Relaxed structures from a DFT study of AlH(acac) adsorbed on Ru(0001)

They can include metastable forms and reference structures, such as a clean host or a free molecule. Learned potentials proposed many of the starting structures, and made any amorphous part.

A slab (AlC5H8O2Ru64), relaxed in rev-vdW-DF2 with the first 32 atoms held:
80
Lattice="10.8425 0 0 -5.4212 9.3898 0 0 0 27.5" pbc="T T F"
Ru 0 1.565 6
Ru 2.711 1.565 6
Ru 5.421 1.565 6
Ru 8.132 1.565 6
Ru -1.355 3.912 6
Ru 1.355 3.912 6
Ru 4.066 3.912 6
Ru 6.777 3.912 6
Ru -2.711 6.26 6
Ru 0 6.26 6
Ru 2.711 6.26 6
Ru 5.421 6.26 6
Ru -4.066 8.607 6
Ru -1.355 8.607 6
Ru 1.355 8.607 6
Ru 4.066 8.607 6
Ru 1.355 0.783 8.138
Ru 4.066 0.783 8.138
Ru 6.777 0.783 8.138
Ru 9.487 0.783 8.138
Ru 0 3.13 8.138
Ru 2.711 3.13 8.138
Ru 5.421 3.13 8.138
Ru 8.132 3.13 8.138
Ru -1.355 5.477 8.138
Ru 1.355 5.477 8.138
Ru 4.066 5.477 8.138
Ru 6.777 5.477 8.138
Ru -2.711 7.825 8.138
Ru 0 7.825 8.138
Ru 2.711 7.825 8.138
Ru 5.421 7.825 8.138
Ru 0.016 6.25 10.248
Ru -1.352 8.61 10.243
Ru 0.005 1.562 10.278
Ru 2.718 1.563 10.275
Ru 5.426 1.559 10.28
Ru 8.139 1.557 10.273
Ru -1.352 3.906 10.272
Ru 1.363 3.905 10.273
Ru 4.077 3.909 10.28
Ru 6.785 3.906 10.262
Ru 2.711 6.244 10.259
Ru -2.702 6.256 10.264
Ru 5.426 6.259 10.262
Ru -4.062 8.601 10.278
Ru 1.353 8.607 10.274
Ru 4.077 8.608 10.258
Ru 1.358 0.775 12.332
Ru 4.056 0.781 12.329
Ru 9.524 0.805 12.329
Ru 0 3.131 12.332
Ru 2.72 3.131 12.336
Ru 5.417 3.145 12.326
Ru 8.15 3.141 12.328
Ru -1.349 5.481 12.331
Ru 1.348 5.461 12.339
Ru 4.082 5.455 12.327
Ru 6.778 5.478 12.327
Ru -2.696 7.82 12.328
Ru -0.066 7.784 12.339
Ru 5.448 7.826 12.33
Ru 6.778 0.836 12.392
Ru 2.785 7.799 12.388
H 3.14 7.817 14.046
Al 1.3 8.095 14.359
O 6.776 0.542 14.693
H 5.909 3.016 15.174
H 7.667 2.986 15.23
C 6.734 1.172 15.832
C 6.765 2.653 15.777
O 1.221 7.647 16.108
H 6.739 3.11 16.773
C 6.652 0.458 17.038
C 1.188 8.453 17.131
H 6.617 1.031 17.962
H 0.19 7.146 18.482
C 1.096 7.771 18.459
H 1.952 7.09 18.578
H 1.073 8.482 19.293

A slab (AlC5H8O2Ru64), relaxed in rev-vdW-DF2 with the first 32 atoms held:
80
Lattice="10.8425 0 0 -5.4212 9.3898 0 0 0 27.5" pbc="T T F"
Ru 0 1.565 6
Ru 2.711 1.565 6
Ru 5.421 1.565 6
Ru 8.132 1.565 6
Ru -1.355 3.912 6
Ru 1.355 3.912 6
Ru 4.066 3.912 6
Ru 6.777 3.912 6
Ru -2.711 6.26 6
Ru 0 6.26 6
Ru 2.711 6.26 6
Ru 5.421 6.26 6
Ru -4.066 8.607 6
Ru -1.355 8.607 6
Ru 1.355 8.607 6
Ru 4.066 8.607 6
Ru 1.355 0.783 8.138
Ru 4.066 0.783 8.138
Ru 6.777 0.783 8.138
Ru 9.487 0.783 8.138
Ru 0 3.13 8.138
Ru 2.711 3.13 8.138
Ru 5.421 3.13 8.138
Ru 8.132 3.13 8.138
Ru -1.355 5.477 8.138
Ru 1.355 5.477 8.138
Ru 4.066 5.477 8.138
Ru 6.777 5.477 8.138
Ru -2.711 7.825 8.138
Ru 0 7.825 8.138
Ru 2.711 7.825 8.138
Ru 5.421 7.825 8.138
Ru 5.428 1.569 10.247
Ru 1.365 8.597 10.246
Ru 0.004 1.566 10.268
Ru 2.717 1.56 10.271
Ru 8.137 1.556 10.267
Ru -1.342 3.911 10.259
Ru 1.363 3.906 10.28
Ru 4.071 3.911 10.276
Ru 6.774 3.912 10.262
Ru -2.704 6.252 10.265
Ru 0.005 6.254 10.276
Ru 2.72 6.251 10.274
Ru 5.432 6.257 10.278
Ru -4.059 8.607 10.267
Ru -1.349 8.606 10.266
Ru 4.069 8.605 10.274
Ru 6.742 0.739 12.334
Ru 1.353 0.783 12.332
Ru 4.082 0.786 12.333
Ru 9.522 0.754 12.348
Ru 0.03 3.133 12.332
Ru 2.716 3.121 12.334
Ru 5.409 3.12 12.335
Ru -1.334 5.498 12.332
Ru 1.358 5.476 12.335
Ru 4.075 5.478 12.336
Ru 6.767 5.497 12.331
Ru -2.709 7.822 12.331
Ru 0.007 7.836 12.328
Ru 2.709 7.82 12.333
Ru 5.425 7.832 12.332
Ru 8.152 3.192 12.417
H 8.263 3.525 14.088
Al 7.748 1.769 14.396
O 9.117 0.991 15.332
H 4.77 7.909 15.495
O 6.596 1.75 15.809
C 8.888 0.029 16.177
C 4.609 8.496 16.421
H 4.499 0.291 16.647
C 6.566 0.739 16.626
H 5.531 9.073 16.584
C 2.217 9.24 16.791
H 4.43 7.808 17.255
C 5.284 0.564 17.372
H 2.096 8.406 17.479
H 4.982 1.522 17.819
H -0.073 9.179 18.144

A slab (AlC5H8O2Ru64), relaxed in rev-vdW-DF2 with the first 32 atoms held:
80
Lattice="10.8425 0 0 -5.4212 9.3898 0 0 0 27.5" pbc="T T F"
Ru 0 1.565 6
Ru 2.711 1.565 6
Ru 5.421 1.565 6
Ru 8.132 1.565 6
Ru -1.355 3.912 6
Ru 1.355 3.912 6
Ru 4.066 3.912 6
Ru 6.777 3.912 6
Ru -2.711 6.26 6
Ru 0 6.26 6
Ru 2.711 6.26 6
Ru 5.421 6.26 6
Ru -4.066 8.607 6
Ru -1.355 8.607 6
Ru 1.355 8.607 6
Ru 4.066 8.607 6
Ru 1.355 0.783 8.138
Ru 4.066 0.783 8.138
Ru 6.777 0.783 8.138
Ru 9.487 0.783 8.138
Ru 0 3.13 8.138
Ru 2.711 3.13 8.138
Ru 5.421 3.13 8.138
Ru 8.132 3.13 8.138
Ru -1.355 5.477 8.138
Ru 1.355 5.477 8.138
Ru 4.066 5.477 8.138
Ru 6.777 5.477 8.138
Ru -2.711 7.825 8.138
Ru 0 7.825 8.138
Ru 2.711 7.825 8.138
Ru 5.421 7.825 8.138
Ru 8.147 1.556 10.248
Ru 6.778 3.913 10.242
Ru 0.004 1.553 10.263
Ru 2.715 1.563 10.265
Ru 5.429 1.56 10.266
Ru -1.355 3.912 10.265
Ru 1.369 3.913 10.259
Ru 4.068 3.906 10.277
Ru 0.009 6.25 10.268
Ru -2.705 6.253 10.274
Ru 2.716 6.258 10.279
Ru 5.426 6.26 10.273
Ru -4.057 8.606 10.277
Ru -1.346 8.602 10.268
Ru 1.361 8.603 10.269
Ru 4.074 8.6 10.276
Ru 1.371 0.758 12.33
Ru 4.067 0.782 12.331
Ru 6.787 0.789 12.332
Ru 9.477 0.766 12.337
Ru 2.74 3.13 12.331
Ru 5.438 3.124 12.329
Ru 8.082 3.114 12.329
Ru -1.359 5.513 12.348
Ru 1.376 5.498 12.333
Ru 4.069 5.473 12.334
Ru 6.776 5.473 12.332
Ru -2.702 7.82 12.332
Ru 0.004 7.816 12.334
Ru 2.71 7.828 12.333
Ru 5.43 7.827 12.337
Ru 0.066 3.115 12.416
H 0.423 3.051 14.085
Al -1.371 3.409 14.401
O -1.46 4.94 15.4
H -3.201 7 15.564
O 8.903 2.33 15.757
C -2.462 5.134 16.207
H 6.588 1.111 16.414
C 7.944 2.725 16.54
C -2.786 6.559 16.492
C 7.627 4.077 16.742
H -1.865 7.117 16.714
C 7.166 1.633 17.196
H -3.515 6.676 17.302
H 6.793 4.319 17.398
H 7.855 0.893 17.627
H 6.48 2.008 17.964

A slab (AlC5H8O2Ru64), relaxed in rev-vdW-DF2 with the first 32 atoms held:
80
Lattice="10.8425 0 0 -5.4212 9.3898 0 0 0 27.5" pbc="T T F"
Ru 0 1.565 6
Ru 2.711 1.565 6
Ru 5.421 1.565 6
Ru 8.132 1.565 6
Ru -1.355 3.912 6
Ru 1.355 3.912 6
Ru 4.066 3.912 6
Ru 6.777 3.912 6
Ru -2.711 6.26 6
Ru 0 6.26 6
Ru 2.711 6.26 6
Ru 5.421 6.26 6
Ru -4.066 8.607 6
Ru -1.355 8.607 6
Ru 1.355 8.607 6
Ru 4.066 8.607 6
Ru 1.355 0.783 8.138
Ru 4.066 0.783 8.138
Ru 6.777 0.783 8.138
Ru 9.487 0.783 8.138
Ru 0 3.13 8.138
Ru 2.711 3.13 8.138
Ru 5.421 3.13 8.138
Ru 8.132 3.13 8.138
Ru -1.355 5.477 8.138
Ru 1.355 5.477 8.138
Ru 4.066 5.477 8.138
Ru 6.777 5.477 8.138
Ru -2.711 7.825 8.138
Ru 0 7.825 8.138
Ru 2.711 7.825 8.138
Ru 5.421 7.825 8.138
Ru -1.34 3.903 10.248
Ru 6.777 3.909 10.245
Ru 0.012 1.569 10.262
Ru 2.716 1.558 10.277
Ru 5.429 1.564 10.274
Ru 8.133 1.566 10.268
Ru 1.365 3.91 10.276
Ru 4.069 3.908 10.273
Ru -2.702 6.255 10.267
Ru 0.006 6.257 10.269
Ru 2.715 6.256 10.279
Ru 5.427 6.261 10.277
Ru -4.062 8.604 10.264
Ru -1.346 8.602 10.267
Ru 1.368 8.603 10.266
Ru 4.072 8.597 10.261
Ru 1.383 0.781 12.33
Ru 4.072 0.777 12.331
Ru 6.735 0.762 12.348
Ru 0.009 3.146 12.336
Ru 2.713 3.121 12.337
Ru 5.425 3.133 12.333
Ru 8.121 3.183 12.335
Ru -1.357 5.463 12.332
Ru 1.352 5.477 12.332
Ru 4.071 5.477 12.334
Ru 6.789 5.465 12.329
Ru -2.709 7.824 12.331
Ru 0.008 7.824 12.331
Ru 2.705 7.794 12.332
Ru 5.435 7.8 12.331
Ru 9.537 0.736 12.416
H 9.767 0.479 14.089
Al 8.469 1.774 14.39
O 7.11 0.904 15.263
H 4.414 1.09 15.357
O 8.93 2.783 15.833
C 6.336 1.531 16.1
C 4.986 0.936 16.295
H -0.352 9.237 16.426
C 8.018 3.263 16.626
C 6.732 2.714 16.744
H -2.288 5.307 16.683
H 4.437 1.389 17.128
H 6.027 3.194 17.42
C -2.42 4.476 17.397
H -1.442 4.305 17.869
H 7.681 4.762 18.151

A slab (AlC5H8O2Ru64), relaxed in rev-vdW-DF2 with the first 32 atoms held:
80
Lattice="10.8425 0 0 -5.4212 9.3898 0 0 0 27.5" pbc="T T F"
Ru 0 1.565 6
Ru 2.711 1.565 6
Ru 5.421 1.565 6
Ru 8.132 1.565 6
Ru -1.355 3.912 6
Ru 1.355 3.912 6
Ru 4.066 3.912 6
Ru 6.777 3.912 6
Ru -2.711 6.26 6
Ru 0 6.26 6
Ru 2.711 6.26 6
Ru 5.421 6.26 6
Ru -4.066 8.607 6
Ru -1.355 8.607 6
Ru 1.355 8.607 6
Ru 4.066 8.607 6
Ru 1.355 0.783 8.138
Ru 4.066 0.783 8.138
Ru 6.777 0.783 8.138
Ru 9.487 0.783 8.138
Ru 0 3.13 8.138
Ru 2.711 3.13 8.138
Ru 5.421 3.13 8.138
Ru 8.132 3.13 8.138
Ru -1.355 5.477 8.138
Ru 1.355 5.477 8.138
Ru 4.066 5.477 8.138
Ru 6.777 5.477 8.138
Ru -2.711 7.825 8.138
Ru 0 7.825 8.138
Ru 2.711 7.825 8.138
Ru 5.421 7.825 8.138
Ru -1.34 3.904 10.248
Ru 6.776 3.911 10.242
Ru 0.012 1.568 10.263
Ru 2.716 1.558 10.277
Ru 5.43 1.563 10.274
Ru 8.133 1.565 10.265
Ru 1.365 3.909 10.276
Ru 4.068 3.908 10.273
Ru -2.702 6.256 10.266
Ru 0.007 6.257 10.269
Ru 2.715 6.256 10.279
Ru 5.428 6.261 10.277
Ru -4.062 8.604 10.265
Ru -1.346 8.602 10.268
Ru 1.368 8.605 10.268
Ru 4.072 8.595 10.259
Ru 1.384 0.781 12.33
Ru 4.075 0.778 12.332
Ru 6.744 0.768 12.348
Ru 0.009 3.147 12.337
Ru 2.714 3.122 12.337
Ru 5.425 3.132 12.331
Ru 8.121 3.181 12.328
Ru -1.356 5.465 12.332
Ru 1.352 5.476 12.333
Ru 4.072 5.477 12.334
Ru 6.79 5.465 12.329
Ru -2.71 7.824 12.331
Ru 0.009 7.826 12.334
Ru 2.703 7.797 12.333
Ru 5.436 7.799 12.331
Ru 9.532 0.733 12.416
H 9.763 0.45 14.085
Al 8.57 1.837 14.402
O 7.19 1.173 15.403
H 4.543 1.715 15.56
O -1.602 2.858 15.756
C 6.535 1.957 16.207
H -1.65 5.47 16.416
C 5.128 1.554 16.487
C 8.431 3.504 16.541
H 5.08 0.476 16.699
C 7.095 3.127 16.744
C -1.83 4.712 17.199
H 4.674 2.13 17.302
H 6.48 3.74 17.4
H -0.851 4.465 17.631
H -2.491 5.134 17.964
